Relaxed surfaces of TaMnGa2Al4 (P4/mmm)

Miller indices refer to the conventional cell with roughly a = 3.8 Å, c = 8.3 Å. A slab's termination, or an adsorbate's site, needn't be the most stable one. Unless it was free, the lattice is the bulk crystal's, which may come from another functional.

A (112) slab (16 Al, 8 Ga, 4 Mn and 4 Ta atoms, net moment 10 μB), relaxed in RPBE:
32
Lattice="5.4606 0 0 0 9.9773 0 0 0 21.8575" pbc="T T F"
Ga 2.73 6.912 7.081
Ga 2.73 1.899 7.209
Al 1.332 4.396 7.427
Al 4.128 4.396 7.427
Al 1.334 9.491 7.444
Al 4.127 9.491 7.444
Mn 0 1.912 7.641
Ta 0 6.901 7.591
Al 1.389 2.898 9.74
Al 4.072 2.898 9.74
Ga 0 0.429 9.799
Mn 2.73 0.482 9.819
Ga 0 5.421 9.789
Ta 2.73 5.475 9.76
Al 1.382 8.011 9.76
Al 4.079 8.011 9.76
Mn 0 9.012 12.038
Al 1.349 1.484 12.098
Al 4.112 1.484 12.098
Ta 0 4.02 12.098
Ga 2.73 4.074 12.069
Al 1.342 6.597 12.118
Al 4.119 6.597 12.118
Ga 2.73 9.065 12.059
Mn 2.73 7.582 14.217
Ta 2.73 2.594 14.266
Al 1.397 0.003 14.414
Al 4.064 0.003 14.414
Al 1.398 5.099 14.431
Al 4.062 5.099 14.431
Ga 0 7.596 14.648
Ga 0 2.582 14.776

A (112) slab with H added as an adsorbate (32 Al, 16 Ga, 1 H, 8 Mn and 8 Ta atoms, net moment 19.9 μB), relaxed in RPBE with the first 32 atoms held:
65
Lattice="-10.9211 0 0 -5.4606 -9.9773 0 0 0 21.8575" pbc="T T F"
Ga -8.191 -3.065 5.831
Ga -2.73 -3.065 5.831
Ga -13.651 -8.078 5.959
Ga -8.191 -8.078 5.959
Al -12.253 -5.581 6.177
Al -9.589 -5.581 6.177
Al -6.793 -5.581 6.177
Al -4.128 -5.581 6.177
Al -9.588 -0.486 6.194
Al -6.794 -0.486 6.194
Al -4.127 -0.486 6.194
Al -1.334 -0.486 6.194
Ta -10.921 -3.077 6.341
Ta -5.461 -3.077 6.341
Mn -10.921 -8.065 6.391
Mn -5.461 -8.065 6.391
Ga -10.921 -9.548 8.549
Ga -5.461 -9.548 8.549
Al -12.31 -7.08 8.49
Al -9.533 -7.08 8.49
Al -6.849 -7.08 8.49
Al -4.072 -7.08 8.49
Ga -10.921 -4.556 8.539
Ga -5.461 -4.556 8.539
Ta -8.191 -4.502 8.51
Ta -2.73 -4.502 8.51
Al -9.539 -1.967 8.51
Al -6.842 -1.967 8.51
Al -4.079 -1.967 8.51
Al -1.382 -1.967 8.51
Mn -13.651 -9.495 8.569
Mn -8.191 -9.495 8.569
Al -15.031 -8.489 10.849
Al -12.272 -8.489 10.849
Ta -10.916 -5.958 10.845
Ta -5.465 -5.958 10.845
Ga -13.651 -5.904 10.817
Ga -8.191 -5.893 10.834
Mn -10.924 -0.967 10.779
Mn -5.458 -0.967 10.779
Ga -8.191 -0.909 10.804
Ga -2.73 -0.908 10.803
Al -9.582 -8.498 10.857
Al -6.8 -8.498 10.857
Al -12.264 -3.383 10.865
Al -9.579 -3.378 10.868
Al -6.803 -3.378 10.868
Al -4.118 -3.383 10.865
Ta -13.651 -7.385 13.012
Mn -8.191 -2.391 12.965
Mn -2.73 -2.393 12.96
Ta -8.191 -7.393 13.091
Al -14.985 -9.971 13.167
Al -12.318 -9.971 13.167
Al -12.321 -4.885 13.174
Al -9.523 -4.876 13.185
Al -6.859 -4.876 13.185
Al -4.06 -4.885 13.174
Al -4.064 -0.005 13.166
Al -1.397 -0.005 13.166
Ga -10.923 -2.383 13.392
Ga -5.459 -2.383 13.392
Ga -10.926 -7.403 13.551
Ga -5.455 -7.403 13.551
H -8.191 -7.729 14.867

A (112) slab with H added as an adsorbate (32 Al, 16 Ga, 1 H, 8 Mn and 8 Ta atoms, net moment 19.5 μB), relaxed in RPBE with the first 32 atoms held:
65
Lattice="-10.9211 0 0 -5.4606 -9.9773 0 0 0 21.8575" pbc="T T F"
Ga -8.191 -3.065 5.831
Ga -2.73 -3.065 5.831
Ga -13.651 -8.078 5.959
Ga -8.191 -8.078 5.959
Al -12.253 -5.581 6.177
Al -9.589 -5.581 6.177
Al -6.793 -5.581 6.177
Al -4.128 -5.581 6.177
Al -9.588 -0.486 6.194
Al -6.794 -0.486 6.194
Al -4.127 -0.486 6.194
Al -1.334 -0.486 6.194
Ta -10.921 -3.077 6.341
Ta -5.461 -3.077 6.341
Mn -10.921 -8.065 6.391
Mn -5.461 -8.065 6.391
Ga -10.921 -9.548 8.549
Ga -5.461 -9.548 8.549
Al -12.31 -7.08 8.49
Al -9.533 -7.08 8.49
Al -6.849 -7.08 8.49
Al -4.072 -7.08 8.49
Ga -10.921 -4.556 8.539
Ga -5.461 -4.556 8.539
Ta -8.191 -4.502 8.51
Ta -2.73 -4.502 8.51
Al -9.539 -1.967 8.51
Al -6.842 -1.967 8.51
Al -4.079 -1.967 8.51
Al -1.382 -1.967 8.51
Mn -13.651 -9.495 8.569
Mn -8.191 -9.495 8.569
Al -15.029 -8.501 10.833
Al -12.262 -8.503 10.838
Al -9.576 -8.497 10.84
Al -6.823 -8.503 10.832
Ga -13.643 -5.919 10.807
Ga -8.186 -5.904 10.819
Al -4.119 -3.361 10.839
Mn -10.924 -0.964 10.787
Mn -5.466 -0.959 10.788
Ga -8.193 -0.913 10.804
Ga -2.74 -0.913 10.797
Ta -10.922 -5.958 10.85
Ta -5.447 -5.959 10.883
Al -12.267 -3.375 10.855
Al -9.581 -3.376 10.868
Al -6.804 -3.38 10.876
Mn -2.745 -2.406 12.942
Ta -8.228 -7.395 13.008
Ta -13.695 -7.34 13.04
Mn -8.193 -2.389 12.973
Al -4.052 -4.809 13.131
Al -4.094 0.001 13.148
Al -12.339 -9.96 13.176
Al -9.52 -4.877 13.18
Al -6.857 -4.883 13.189
Al -12.302 -4.85 13.164
Al -1.437 -0.056 13.156
Al -9.536 -0.028 13.153
Ga -5.532 -7.576 13.406
Ga -10.931 -2.393 13.404
Ga -5.475 -2.364 13.411
Ga -10.958 -7.381 13.547
H -3.85 -6.396 14.297
